Relaxed structures from a DFT study of an adlayer of CoCp on Si-terminated CoSi2(111)

They can include metastable forms and reference structures, such as a clean host or a free molecule. Learned potentials proposed many of the starting structures, and made any amorphous part.

A slab (C20Co52H20Si96), relaxed in rev-vdW-DF2 with the first 72 atoms held:
188
Lattice="13.1029 0 0 -6.5515 11.3475 0 0 0 30" pbc="T T F"
Si 4.368 0 6
Si 10.919 0 6
Si 1.092 1.891 6
Si 7.643 1.891 6
Si -2.184 3.783 6
Si 4.368 3.783 6
Si 1.092 5.674 6
Si 7.643 5.674 6
Si -2.184 7.565 6
Si 4.368 7.565 6
Si -5.46 9.456 6
Si 1.092 9.456 6
Co 2.184 0 6.772
Co 8.735 0 6.772
Co -1.092 1.891 6.772
Co 5.46 1.891 6.772
Co 2.184 3.783 6.772
Co 8.735 3.783 6.772
Co -1.092 5.674 6.772
Co 5.459 5.674 6.772
Co -4.368 7.565 6.772
Co 2.184 7.565 6.772
Co -1.092 9.456 6.772
Co 5.459 9.456 6.772
Si 0 0 7.544
Si 6.551 0 7.544
Si 3.276 1.891 7.544
Si 9.827 1.891 7.544
Si 0 3.783 7.544
Si 6.551 3.783 7.544
Si -3.276 5.674 7.544
Si 3.276 5.674 7.544
Si 0 7.565 7.544
Si 6.551 7.565 7.544
Si -3.276 9.456 7.544
Si 3.276 9.456 7.544
Si 2.184 0 9.088
Si 8.735 0 9.088
Si -1.092 1.891 9.088
Si 5.46 1.891 9.088
Si 2.184 3.783 9.088
Si 8.735 3.783 9.088
Si -1.092 5.674 9.088
Si 5.459 5.674 9.088
Si -4.368 7.565 9.088
Si 2.184 7.565 9.088
Si -1.092 9.456 9.088
Si 5.459 9.456 9.088
Co 0 0 9.861
Co 6.551 0 9.861
Co 3.276 1.891 9.861
Co 9.827 1.891 9.861
Co 0 3.783 9.861
Co 6.551 3.783 9.861
Co -3.276 5.674 9.861
Co 3.276 5.674 9.861
Co 0 7.565 9.861
Co 6.551 7.565 9.861
Co -3.276 9.456 9.861
Co 3.276 9.456 9.861
Si 4.368 0 10.633
Si 10.919 0 10.633
Si 1.092 1.891 10.633
Si 7.643 1.891 10.633
Si -2.184 3.783 10.633
Si 4.368 3.783 10.633
Si 1.092 5.674 10.633
Si 7.643 5.674 10.633
Si -2.184 7.565 10.633
Si 4.368 7.565 10.633
Si -5.46 9.456 10.633
Si 1.092 9.456 10.633
Si -0.003 0.007 12.18
Si 6.548 0.006 12.18
Si 3.272 1.886 12.179
Si 9.825 1.885 12.179
Si 0.009 3.783 12.18
Si 6.559 3.783 12.179
Si -3.279 5.68 12.179
Si 3.272 5.681 12.178
Si -0.003 7.558 12.181
Si 6.548 7.559 12.181
Si -3.269 9.456 12.179
Si 3.283 9.457 12.179
Co -2.183 3.783 12.911
Co 4.367 3.784 12.91
Co -5.459 9.457 12.912
Co 1.093 9.456 12.913
Co 4.365 0.001 12.962
Co 10.918 0.002 12.963
Co 1.095 1.892 12.966
Co 7.647 1.892 12.963
Co 1.094 5.675 12.966
Co 7.644 5.674 12.964
Co -2.184 7.565 12.962
Co 4.367 7.565 12.964
Si -1.091 1.895 13.715
Si 5.46 1.895 13.712
Si 2.188 3.784 13.722
Si 8.74 3.784 13.72
Si -1.092 5.673 13.715
Si 5.459 5.673 13.716
Si -4.368 7.569 13.718
Si 2.183 7.569 13.723
Si -1.09 9.458 13.713
Si 5.462 9.458 13.714
Si -4.369 11.346 13.721
Si 2.183 11.346 13.718
Si 4.365 3.779 15.152
Si 10.918 3.778 15.153
Si 1.09 9.451 15.156
Si 7.641 9.452 15.155
Si 1.093 1.886 15.262
Si 7.645 1.888 15.258
Si 1.095 5.669 15.262
Si 7.644 5.668 15.259
Si -2.189 7.56 15.259
Si 4.36 7.559 15.261
Si -2.191 11.343 15.258
Si 4.363 11.343 15.26
Co 5.425 1.943 16.046
Co -1.034 9.451 16.047
Co 5.518 9.45 16.049
Co 11.977 1.944 16.053
Co 2.253 3.777 16.069
Co 8.804 3.777 16.067
Co -1.125 5.612 16.05
Co 5.424 5.61 16.052
Co 2.146 7.618 16.071
Co 8.698 7.616 16.06
Co -4.406 11.284 16.067
Co 2.147 11.286 16.059
Si 6.515 0.048 16.636
Si 13.067 0.045 16.648
Si 0.06 3.779 16.642
Si 6.612 3.777 16.638
Si -0.037 7.511 16.646
Si 6.515 7.508 16.638
Si 3.249 1.834 16.654
Si 9.8 1.835 16.656
Si -3.303 5.721 16.655
Si 3.249 5.72 16.664
Si -3.223 9.45 16.659
Si 3.329 9.454 16.661
Co -2.168 3.781 17.781
Co 4.392 3.771 17.781
Co 7.622 9.445 17.78
Co 1.065 9.464 17.78
H -0.288 2.404 19.441
H 6.37 2.505 19.423
H -0.255 5.117 19.436
H 6.217 5.218 19.44
H 5.611 8.243 19.434
H -0.939 10.688 19.427
H 1.933 0.201 19.499
H 8.113 0.372 19.458
H 3.857 1.527 19.5
H 10.236 1.599 19.526
C 4.126 2.581 19.482
C 10.58 2.631 19.494
C -1.158 3.056 19.463
C 5.459 3.098 19.451
H 2.136 3.627 19.523
C 3.221 3.688 19.514
H 8.667 3.812 19.512
C 9.754 3.798 19.508
C -1.141 4.487 19.459
C 5.378 4.527 19.464
C -2.495 4.945 19.489
C 3.996 4.891 19.505
H 3.61 5.906 19.548
H -2.815 5.984 19.516
H 8.102 7.184 19.46
H 1.897 7.352 19.505
H -0.73 7.985 19.47
C 7.86 8.244 19.477
C 1.488 8.358 19.503
C 0.098 8.692 19.467
C 6.543 8.804 19.454
C -4.303 9.321 19.507
C 2.238 9.575 19.51
C -0.013 10.117 19.45
C 6.669 10.228 19.47
C -5.04 10.547 19.5
C 1.31 10.662 19.475
H 5.849 10.943 19.476
H -3.22 9.224 19.554
H 3.322 9.661 19.561

A slab (C20Co52H20Si96), relaxed in rev-vdW-DF2 with the first 72 atoms held:
188
Lattice="13.1029 0 0 -6.5515 11.3475 0 0 0 30" pbc="T T F"
Si 4.368 0 6
Si 10.919 0 6
Si 1.092 1.891 6
Si 7.643 1.891 6
Si -2.184 3.783 6
Si 4.368 3.783 6
Si 1.092 5.674 6
Si 7.643 5.674 6
Si -2.184 7.565 6
Si 4.368 7.565 6
Si -5.46 9.456 6
Si 1.092 9.456 6
Co 2.184 0 6.772
Co 8.735 0 6.772
Co -1.092 1.891 6.772
Co 5.46 1.891 6.772
Co 2.184 3.783 6.772
Co 8.735 3.783 6.772
Co -1.092 5.674 6.772
Co 5.459 5.674 6.772
Co -4.368 7.565 6.772
Co 2.184 7.565 6.772
Co -1.092 9.456 6.772
Co 5.459 9.456 6.772
Si 0 0 7.544
Si 6.551 0 7.544
Si 3.276 1.891 7.544
Si 9.827 1.891 7.544
Si 0 3.783 7.544
Si 6.551 3.783 7.544
Si -3.276 5.674 7.544
Si 3.276 5.674 7.544
Si 0 7.565 7.544
Si 6.551 7.565 7.544
Si -3.276 9.456 7.544
Si 3.276 9.456 7.544
Si 2.184 0 9.088
Si 8.735 0 9.088
Si -1.092 1.891 9.088
Si 5.46 1.891 9.088
Si 2.184 3.783 9.088
Si 8.735 3.783 9.088
Si -1.092 5.674 9.088
Si 5.459 5.674 9.088
Si -4.368 7.565 9.088
Si 2.184 7.565 9.088
Si -1.092 9.456 9.088
Si 5.459 9.456 9.088
Co 0 0 9.861
Co 6.551 0 9.861
Co 3.276 1.891 9.861
Co 9.827 1.891 9.861
Co 0 3.783 9.861
Co 6.551 3.783 9.861
Co -3.276 5.674 9.861
Co 3.276 5.674 9.861
Co 0 7.565 9.861
Co 6.551 7.565 9.861
Co -3.276 9.456 9.861
Co 3.276 9.456 9.861
Si 4.368 0 10.633
Si 10.919 0 10.633
Si 1.092 1.891 10.633
Si 7.643 1.891 10.633
Si -2.184 3.783 10.633
Si 4.368 3.783 10.633
Si 1.092 5.674 10.633
Si 7.643 5.674 10.633
Si -2.184 7.565 10.633
Si 4.368 7.565 10.633
Si -5.46 9.456 10.633
Si 1.092 9.456 10.633
Si -0.002 0.007 12.179
Si 6.55 0.005 12.179
Si 3.273 1.884 12.18
Si 9.825 1.885 12.179
Si 0.009 3.782 12.178
Si 6.561 3.782 12.18
Si -3.278 5.68 12.179
Si 3.274 5.679 12.179
Si -0.002 7.558 12.18
Si 6.55 7.558 12.179
Si -3.267 9.456 12.178
Si 3.285 9.456 12.18
Co -2.182 3.782 12.91
Co 4.369 3.783 12.913
Co -5.457 9.456 12.91
Co 1.093 9.457 12.913
Co 10.92 0.002 12.964
Co 1.093 1.893 12.964
Co 7.648 1.89 12.962
Co 1.094 5.673 12.963
Co 7.644 5.676 12.964
Co -2.182 7.566 12.964
Co 4.372 7.564 12.962
Co -2.182 11.346 12.962
Si -1.091 1.895 13.72
Si 5.462 1.893 13.713
Si 2.189 3.783 13.72
Si 8.74 3.783 13.714
Si -1.091 5.672 13.714
Si 5.46 5.671 13.719
Si -4.367 7.569 13.72
Si 2.186 7.567 13.713
Si -1.086 9.457 13.72
Si 5.464 9.457 13.714
Si -4.367 11.346 13.713
Si 2.184 11.345 13.719
Si 4.367 3.777 15.155
Si 10.92 3.777 15.152
Si 1.092 9.45 15.155
Si 7.644 9.451 15.152
Si 1.09 1.889 15.26
Si 7.646 1.882 15.259
Si 1.094 5.665 15.259
Si 7.642 5.672 15.259
Si -2.186 7.562 15.26
Si 4.37 7.555 15.259
Si -2.182 11.338 15.259
Si 4.366 11.345 15.259
Co 5.429 1.938 16.047
Co -1.126 5.611 16.049
Co 2.153 7.611 16.047
Co -4.402 11.285 16.048
Co 11.975 1.947 16.067
Co 2.251 3.775 16.066
Co 8.802 3.777 16.051
Co 5.427 5.608 16.062
Co 8.699 7.62 16.068
Co -1.025 9.448 16.066
Co 5.525 9.451 16.051
Co 2.151 11.282 16.062
Si 13.072 0.049 16.638
Si 3.249 1.831 16.641
Si 6.614 3.772 16.639
Si 9.796 5.722 16.639
Si -0.026 7.505 16.643
Si 3.337 9.446 16.639
Si 6.524 0.042 16.66
Si 9.795 1.838 16.656
Si 0.058 3.781 16.656
Si 3.249 5.716 16.66
Si 6.519 7.511 16.657
Si -3.219 9.455 16.656
Co 4.383 3.757 17.779
Co 10.909 3.795 17.779
Co 1.106 9.432 17.779
Co 7.633 9.47 17.779
H 1.239 0.455 19.429
H 6.466 2.683 19.432
H 8.748 4.672 19.436
H -2.061 6.125 19.436
H 3.191 8.365 19.433
H 5.481 10.373 19.434
H 4.055 1.445 19.453
H -0.982 1.88 19.51
H 9.415 2.057 19.524
C 4.223 2.52 19.459
C -1.562 2.799 19.506
C 10.114 2.89 19.491
C 5.494 3.173 19.451
H 2.138 3.351 19.49
C 3.21 3.529 19.494
C -1.034 4.128 19.486
C 9.76 4.274 19.46
H 0.017 4.404 19.512
C 5.266 4.585 19.482
C 3.853 4.805 19.511
C -2.135 5.04 19.456
H 6.035 5.353 19.472
H 0.782 7.122 19.459
H -4.277 7.546 19.516
H 6.123 7.751 19.529
C 0.948 8.197 19.461
C -4.848 8.471 19.509
C 6.829 8.577 19.494
C 2.218 8.852 19.452
H -1.139 9.024 19.492
C -0.067 9.204 19.496
C -4.306 9.795 19.486
C 6.489 9.965 19.46
H -3.252 10.06 19.512
C 1.987 10.264 19.48
C 0.574 10.482 19.51
C -5.397 10.718 19.454
H 2.754 11.034 19.468
H 6.627 0.1 19.562
H 3.356 5.772 19.564

A slab (C25Co53H25Si96), relaxed in rev-vdW-DF2 with the first 72 atoms held:
199
Lattice="13.1029 0 0 -6.5515 11.3475 0 0 0 30" pbc="T T F"
Si 4.368 0 6
Si 10.919 0 6
Si 1.092 1.891 6
Si 7.643 1.891 6
Si -2.184 3.783 6
Si 4.368 3.783 6
Si 1.092 5.674 6
Si 7.643 5.674 6
Si -2.184 7.565 6
Si 4.368 7.565 6
Si -5.46 9.456 6
Si 1.092 9.456 6
Co 2.184 0 6.772
Co 8.735 0 6.772
Co -1.092 1.891 6.772
Co 5.46 1.891 6.772
Co 2.184 3.783 6.772
Co 8.735 3.783 6.772
Co -1.092 5.674 6.772
Co 5.459 5.674 6.772
Co -4.368 7.565 6.772
Co 2.184 7.565 6.772
Co -1.092 9.456 6.772
Co 5.459 9.456 6.772
Si 0 0 7.544
Si 6.551 0 7.544
Si 3.276 1.891 7.544
Si 9.827 1.891 7.544
Si 0 3.783 7.544
Si 6.551 3.783 7.544
Si -3.276 5.674 7.544
Si 3.276 5.674 7.544
Si 0 7.565 7.544
Si 6.551 7.565 7.544
Si -3.276 9.456 7.544
Si 3.276 9.456 7.544
Si 2.184 0 9.088
Si 8.735 0 9.088
Si -1.092 1.891 9.088
Si 5.46 1.891 9.088
Si 2.184 3.783 9.088
Si 8.735 3.783 9.088
Si -1.092 5.674 9.088
Si 5.459 5.674 9.088
Si -4.368 7.565 9.088
Si 2.184 7.565 9.088
Si -1.092 9.456 9.088
Si 5.459 9.456 9.088
Co 0 0 9.861
Co 6.551 0 9.861
Co 3.276 1.891 9.861
Co 9.827 1.891 9.861
Co 0 3.783 9.861
Co 6.551 3.783 9.861
Co -3.276 5.674 9.861
Co 3.276 5.674 9.861
Co 0 7.565 9.861
Co 6.551 7.565 9.861
Co -3.276 9.456 9.861
Co 3.276 9.456 9.861
Si 4.368 0 10.633
Si 10.919 0 10.633
Si 1.092 1.891 10.633
Si 7.643 1.891 10.633
Si -2.184 3.783 10.633
Si 4.368 3.783 10.633
Si 1.092 5.674 10.633
Si 7.643 5.674 10.633
Si -2.184 7.565 10.633
Si 4.368 7.565 10.633
Si -5.46 9.456 10.633
Si 1.092 9.456 10.633
Si 0.01 0.002 12.174
Si 3.293 1.877 12.181
Si 9.82 1.876 12.176
Si 0.007 3.776 12.17
Si 6.538 3.783 12.184
Si 3.277 5.686 12.176
Si 9.812 5.684 12.184
Si 0.002 7.549 12.172
Si 6.532 7.56 12.185
Si 3.272 9.432 12.178
Si -3.276 9.454 12.18
Si -0.02 11.335 12.189
Co 7.632 1.89 12.938
Co 4.351 3.786 12.928
Co 10.907 3.789 12.912
Co -2.175 7.571 12.949
Co 1.089 9.441 12.924
Co 7.642 9.453 12.924
Co 4.372 11.312 12.924
Co 1.132 1.889 12.952
Co 1.1 5.665 12.974
Co 7.62 5.67 12.953
Co 4.362 7.568 12.999
Co -2.205 11.335 12.989
Si -1.088 1.887 13.616
Si 5.452 1.89 13.717
Si 8.73 3.779 13.713
Si -1.109 5.671 13.705
Si -4.359 7.551 13.691
Si -1.092 9.449 13.746
Si 2.191 11.346 13.674
Si 2.187 3.772 13.765
Si 5.444 5.671 13.751
Si 2.19 7.578 13.769
Si 5.466 9.458 13.759
Si -4.386 11.34 13.771
Si 10.957 0.038 15.228
Si 7.632 1.886 15.241
Si 4.324 3.78 15.192
Si 10.89 3.798 15.207
Si 1.133 5.703 15.193
Si 7.659 9.413 15.171
Si 1.093 9.46 15.179
Si 1.107 1.891 15.261
Si 7.619 5.64 15.258
Si -2.152 7.528 15.261
Si 4.365 7.577 15.311
Si -2.244 11.316 15.295
Co -1.072 1.97 15.845
Co 5.381 1.908 16.027
Co 8.741 3.733 16.045
Co -1.089 5.619 16.005
Co 8.732 7.547 15.986
Co 2.187 11.346 15.953
Co 2.221 3.78 16.134
Co 5.374 5.623 16.097
Co 2.164 7.665 16.143
Co -1.041 9.424 16.101
Co 5.582 9.525 16.121
Co -4.518 11.262 16.154
Si 6.538 0.05 16.576
Si 6.585 3.753 16.646
Si 9.821 5.636 16.619
Si 6.538 7.505 16.644
Si 3.358 9.53 16.614
Si 3.212 1.829 16.699
Si -3.243 9.412 16.662
Si 9.954 1.869 16.795
Si 3.234 5.704 16.9
Si -0.027 7.583 16.917
Si 12.941 0.202 17.026
Si -0.033 3.602 17.01
Co 0.979 5.641 17.421
Co 1.174 9.707 17.74
Co 4.498 3.693 17.826
Co 7.778 9.181 17.81
Co 11.901 1.889 18.301
H 0.232 5.025 18.913
H -2.032 6.475 18.915
H 8.328 0.824 18.98
H 3.616 10.191 19.095
H 8.655 6.863 19.247
C 2.545 10.075 19.235
C 1.574 11.129 19.193
H 6.388 2.179 19.356
C 5.544 2.857 19.44
C 0.112 6.014 19.442
C 8.281 7.877 19.367
C -4.021 9.06 19.442
H -2.933 9.084 19.437
C 0.293 10.548 19.447
H 3.774 1.474 19.51
C 4.164 2.489 19.505
C 5.624 4.284 19.495
H -2.074 4.369 19.514
H 6.541 4.868 19.471
H 6.051 7.594 19.489
C 6.908 8.265 19.479
C 1.858 8.855 19.513
H -0.655 11.081 19.491
C 3.393 3.687 19.61
C 4.292 4.795 19.599
H 2.299 7.867 19.583
C 0.47 9.148 19.639
C 6.859 9.685 19.614
C -4.903 10.178 19.589
H -4.601 11.22 19.648
H 9.369 2.289 19.709
C -1.782 3.346 19.72
H 2.311 3.747 19.65
H 4.013 5.842 19.686
C -1.248 6.467 19.673
H 5.96 10.281 19.71
C 10.448 2.23 19.806
H -0.319 8.438 19.86
C -0.46 2.888 20.019
C 11.223 1.078 20.144
H 0.414 3.514 20.14
C -0.52 1.492 20.268
H 10.834 0.097 20.387
H 0.313 0.872 20.578
C 0.789 6.135 20.709
H 1.815 5.829 20.915
C -1.371 6.84 21.003
H -2.269 7.232 21.483
C -0.107 6.634 21.646
H 0.108 6.824 22.697

A slab (C25Co53H25Si96), relaxed in rev-vdW-DF2 with the first 72 atoms held:
199
Lattice="13.1029 0 0 -6.5515 11.3475 0 0 0 30" pbc="T T F"
Si 4.368 0 6
Si 10.919 0 6
Si 1.092 1.891 6
Si 7.643 1.891 6
Si -2.184 3.783 6
Si 4.368 3.783 6
Si 1.092 5.674 6
Si 7.643 5.674 6
Si -2.184 7.565 6
Si 4.368 7.565 6
Si -5.46 9.456 6
Si 1.092 9.456 6
Co 2.184 0 6.772
Co 8.735 0 6.772
Co -1.092 1.891 6.772
Co 5.46 1.891 6.772
Co 2.184 3.783 6.772
Co 8.735 3.783 6.772
Co -1.092 5.674 6.772
Co 5.459 5.674 6.772
Co -4.368 7.565 6.772
Co 2.184 7.565 6.772
Co -1.092 9.456 6.772
Co 5.459 9.456 6.772
Si 0 0 7.544
Si 6.551 0 7.544
Si 3.276 1.891 7.544
Si 9.827 1.891 7.544
Si 0 3.783 7.544
Si 6.551 3.783 7.544
Si -3.276 5.674 7.544
Si 3.276 5.674 7.544
Si 0 7.565 7.544
Si 6.551 7.565 7.544
Si -3.276 9.456 7.544
Si 3.276 9.456 7.544
Si 2.184 0 9.088
Si 8.735 0 9.088
Si -1.092 1.891 9.088
Si 5.46 1.891 9.088
Si 2.184 3.783 9.088
Si 8.735 3.783 9.088
Si -1.092 5.674 9.088
Si 5.459 5.674 9.088
Si -4.368 7.565 9.088
Si 2.184 7.565 9.088
Si -1.092 9.456 9.088
Si 5.459 9.456 9.088
Co 0 0 9.861
Co 6.551 0 9.861
Co 3.276 1.891 9.861
Co 9.827 1.891 9.861
Co 0 3.783 9.861
Co 6.551 3.783 9.861
Co -3.276 5.674 9.861
Co 3.276 5.674 9.861
Co 0 7.565 9.861
Co 6.551 7.565 9.861
Co -3.276 9.456 9.861
Co 3.276 9.456 9.861
Si 4.368 0 10.633
Si 10.919 0 10.633
Si 1.092 1.891 10.633
Si 7.643 1.891 10.633
Si -2.184 3.783 10.633
Si 4.368 3.783 10.633
Si 1.092 5.674 10.633
Si 7.643 5.674 10.633
Si -2.184 7.565 10.633
Si 4.368 7.565 10.633
Si -5.46 9.456 10.633
Si 1.092 9.456 10.633
Si 0.007 0 12.174
Si 3.293 1.88 12.18
Si 9.824 1.877 12.177
Si 0.01 3.779 12.171
Si 6.542 3.783 12.184
Si 3.276 5.689 12.176
Si 9.812 5.683 12.183
Si 0.003 7.549 12.175
Si 6.531 7.561 12.185
Si 3.272 9.431 12.177
Si -3.278 9.45 12.181
Si -0.016 11.334 12.19
Co 1.131 1.888 12.947
Co 7.639 1.888 12.938
Co -2.191 3.794 12.913
Co 4.353 3.79 12.924
Co -2.176 7.565 12.948
Co 1.092 9.44 12.925
Co 7.639 9.452 12.928
Co 4.37 11.309 12.926
Co 1.101 5.667 12.982
Co 7.621 5.673 12.952
Co 4.362 7.571 13.003
Co -2.206 11.334 12.979
Si -1.088 1.885 13.609
Si 5.455 1.89 13.702
Si 8.733 3.783 13.708
Si -1.105 5.672 13.72
Si -4.359 7.552 13.697
Si -1.092 9.447 13.734
Si 2.191 11.343 13.685
Si 2.188 3.769 13.759
Si 5.446 5.674 13.752
Si 2.192 7.577 13.777
Si 5.463 9.457 13.767
Si -4.387 11.341 13.767
Si 10.952 0.025 15.232
Si 7.641 1.886 15.24
Si 4.325 3.783 15.187
Si 10.894 3.807 15.208
Si 1.136 5.697 15.204
Si 7.653 9.416 15.175
Si 1.103 9.453 15.183
Si 1.106 1.891 15.257
Si 7.623 5.647 15.256
Si -2.155 7.523 15.259
Si 4.364 7.588 15.32
Si -2.245 11.316 15.283
Co -1.077 1.967 15.832
Co 5.386 1.907 16
Co 8.745 3.743 16.033
Co -1.084 5.62 16.036
Co 8.732 7.552 15.995
Co 2.187 11.339 15.976
Co 2.223 3.772 16.122
Co 5.375 5.626 16.095
Co -1.042 9.419 16.073
Co 5.578 9.525 16.134
Co -4.514 11.266 16.146
Co 2.17 7.665 16.154
Si 6.532 0.051 16.548
Si 6.59 3.751 16.627
Si 9.825 5.64 16.645
Si 3.221 1.828 16.686
Si 6.539 7.506 16.651
Si -3.24 9.417 16.651
Si 3.35 9.532 16.677
Si 9.946 1.872 16.768
Si 3.242 5.694 16.907
Si -0.025 7.563 16.879
Si 12.944 0.212 17.014
Si -0.056 3.612 17.01
Co 1.013 5.625 17.442
Co 1.087 9.71 17.75
Co 4.529 3.679 17.808
Co 7.772 9.208 17.802
Co 11.885 1.9 18.281
H 0.474 4.816 19.009
H 8.639 0.644 19.061
H 5.982 0.188 19.242
H -1.653 6.48 19.171
H 6.584 2.367 19.33
H 8.836 7.009 19.297
C 0.217 10.79 19.311
C 1.622 11.035 19.251
C 5.668 2.945 19.412
H 6.443 5.048 19.447
C 8.367 7.986 19.392
C 2.294 9.783 19.438
H 4.047 1.382 19.468
C 4.334 2.431 19.473
H 9.284 2.443 19.484
H -2.002 4.393 19.521
C 5.592 4.371 19.476
H 6.169 7.5 19.489
C 6.962 8.246 19.474
C -4.055 9.241 19.456
H -2.976 9.38 19.463
C 0.026 9.391 19.519
H 3.369 9.62 19.474
H 2.357 3.476 19.634
C 3.439 3.538 19.587
C 4.215 4.738 19.583
C 0.434 5.757 19.61
C 1.307 8.772 19.604
H -0.917 8.87 19.616
C 6.777 9.658 19.578
H 5.822 10.167 19.641
C -5.036 10.275 19.564
H -4.83 11.341 19.605
C 10.344 2.293 19.671
C -1.804 3.344 19.708
H 3.824 5.748 19.68
H 1.492 7.714 19.755
C -0.842 6.379 19.894
C 11.01 1.071 20.014
H 10.551 0.1 20.137
C -0.549 2.781 20.099
C -0.728 1.386 20.279
H 0.353 3.339 20.32
H 0.026 0.697 20.64
C 1.18 5.798 20.844
H 2.152 5.352 21.03
C -0.846 6.802 21.215
H -1.657 7.327 21.721
C 0.404 6.438 21.805
H 0.691 6.613 22.841

A slab (C25Co53H25Si96), relaxed in rev-vdW-DF2 with the first 72 atoms held:
199
Lattice="13.1029 0 0 -6.5515 11.3475 0 0 0 30" pbc="T T F"
Si 4.368 0 6
Si 10.919 0 6
Si 1.092 1.891 6
Si 7.643 1.891 6
Si -2.184 3.783 6
Si 4.368 3.783 6
Si 1.092 5.674 6
Si 7.643 5.674 6
Si -2.184 7.565 6
Si 4.368 7.565 6
Si -5.46 9.456 6
Si 1.092 9.456 6
Co 2.184 0 6.772
Co 8.735 0 6.772
Co -1.092 1.891 6.772
Co 5.46 1.891 6.772
Co 2.184 3.783 6.772
Co 8.735 3.783 6.772
Co -1.092 5.674 6.772
Co 5.459 5.674 6.772
Co -4.368 7.565 6.772
Co 2.184 7.565 6.772
Co -1.092 9.456 6.772
Co 5.459 9.456 6.772
Si 0 0 7.544
Si 6.551 0 7.544
Si 3.276 1.891 7.544
Si 9.827 1.891 7.544
Si 0 3.783 7.544
Si 6.551 3.783 7.544
Si -3.276 5.674 7.544
Si 3.276 5.674 7.544
Si 0 7.565 7.544
Si 6.551 7.565 7.544
Si -3.276 9.456 7.544
Si 3.276 9.456 7.544
Si 2.184 0 9.088
Si 8.735 0 9.088
Si -1.092 1.891 9.088
Si 5.46 1.891 9.088
Si 2.184 3.783 9.088
Si 8.735 3.783 9.088
Si -1.092 5.674 9.088
Si 5.459 5.674 9.088
Si -4.368 7.565 9.088
Si 2.184 7.565 9.088
Si -1.092 9.456 9.088
Si 5.459 9.456 9.088
Co 0 0 9.861
Co 6.551 0 9.861
Co 3.276 1.891 9.861
Co 9.827 1.891 9.861
Co 0 3.783 9.861
Co 6.551 3.783 9.861
Co -3.276 5.674 9.861
Co 3.276 5.674 9.861
Co 0 7.565 9.861
Co 6.551 7.565 9.861
Co -3.276 9.456 9.861
Co 3.276 9.456 9.861
Si 4.368 0 10.633
Si 10.919 0 10.633
Si 1.092 1.891 10.633
Si 7.643 1.891 10.633
Si -2.184 3.783 10.633
Si 4.368 3.783 10.633
Si 1.092 5.674 10.633
Si 7.643 5.674 10.633
Si -2.184 7.565 10.633
Si 4.368 7.565 10.633
Si -5.46 9.456 10.633
Si 1.092 9.456 10.633
Si -0.005 0.026 12.183
Si 3.263 1.898 12.168
Si 9.812 1.899 12.184
Si -0.02 3.786 12.186
Si 6.541 3.774 12.175
Si 3.288 5.67 12.175
Si 9.822 5.663 12.176
Si 0.024 7.565 12.182
Si 6.54 7.563 12.179
Si 3.294 9.429 12.188
Si -3.286 9.451 12.165
Si 0.009 11.341 12.176
Co 10.91 0.005 12.917
Co 1.107 5.666 12.925
Co 7.635 5.671 12.921
Co -2.167 7.555 12.915
Co 7.619 9.475 12.929
Co -2.195 11.346 12.912
Co 1.085 1.918 12.968
Co 7.634 1.896 12.98
Co 4.364 3.785 12.976
Co 10.896 3.779 12.979
Co 4.376 7.532 13.005
Co 1.123 9.451 12.958
Si -4.361 7.587 13.644
Si 2.164 0.011 13.716
Si 8.732 0.005 13.724
Si 5.456 1.872 13.729
Si 12.004 1.898 13.738
Si -1.091 5.671 13.706
Si -1.078 9.447 13.68
Si 5.45 9.453 13.721
Si 2.184 3.783 13.762
Si 8.709 3.787 13.753
Si 5.483 5.655 13.778
Si 2.195 7.555 13.754
Si -2.194 11.319 15.134
Si 4.391 3.733 15.212
Si 1.089 5.643 15.182
Si 7.679 5.733 15.182
Si -2.169 7.559 15.207
Si -5.477 9.49 15.224
Si 4.362 11.335 15.169
Si 1.088 1.912 15.273
Si 7.59 1.886 15.29
Si 10.857 3.802 15.288
Si 4.408 7.479 15.324
Si 1.12 9.442 15.259
Co -4.345 7.626 15.914
Co 2.161 0.033 16.042
Co 5.401 1.801 16.047
Co -1.067 5.666 16.02
Co -1.064 9.435 15.972
Co 5.425 9.473 16.047
Co 11.949 1.854 16.067
Co 2.147 3.822 16.123
Co 8.622 3.88 16.112
Co 5.631 5.573 16.15
Co 2.197 7.46 16.105
Co 2.228 11.346 16.055
Si -0.049 3.76 16.647
Si -0.015 7.581 16.614
Si -3.267 9.461 16.641
Si 6.551 11.345 16.644
Si 9.76 1.95 16.651
Si -3.253 5.743 16.702
Si 6.589 7.601 16.67
Si 3.255 9.403 16.65
Si 3.32 5.665 16.846
Si 0.029 11.31 16.755
Si 3.209 1.859 16.981
Si 6.583 3.465 17.073
Co 4.355 3.76 17.477
Co -2.191 11.246 17.456
Co 10.882 0.012 17.782
Co 0.94 5.722 17.814
Co 8.089 6.49 18.051
H -5.179 9.194 18.791
H -2.784 8.006 18.915
H 4.793 0.441 19.122
C 6.835 3.386 19.074
C 5.582 4.227 19.114
H 5.613 5.313 19.089
H 7.814 3.845 19.213
C -3.721 7.555 19.233
C 8.106 8.196 19.181
H -1.016 4.368 19.4
C -0.147 5.021 19.449
C -0.174 6.45 19.439
H -1.051 7.086 19.401
C -2.177 10.774 19.403
H 2.069 10.803 19.441
C 11.621 0.976 19.485
C 10.193 1.061 19.459
H -0.789 1.813 19.478
H 9.604 1.976 19.477
C 1.174 6.913 19.528
H 1.489 7.954 19.534
H 4.165 9.084 19.521
C 4.23 10.17 19.496
C 5.433 10.942 19.515
C 3.122 11.076 19.463
H 1.569 3.573 19.57
C 1.218 4.602 19.555
C 2.033 5.777 19.602
H 6.446 10.553 19.577
H 3.114 5.809 19.708
H -0.225 9.674 19.661
C 4.585 3.449 19.756
C 9.204 6.273 19.843
C 7.144 7.309 19.764
C 6.511 2.202 19.853
H 6.084 7.515 19.897
C -1.232 9.863 20.034
H 2.316 0.052 20.081
H 7.205 1.387 20.06
H 3.63 3.821 20.114
H -3.115 5.548 20.052
C 7.828 6.134 20.178
C 5.204 2.257 20.271
C -3.357 10.778 20.253
H 7.38 5.29 20.692
H 4.699 1.518 20.89
C -1.829 9.317 21.147
C -3.154 9.889 21.284
H -1.391 8.582 21.823
H -3.863 9.642 22.074
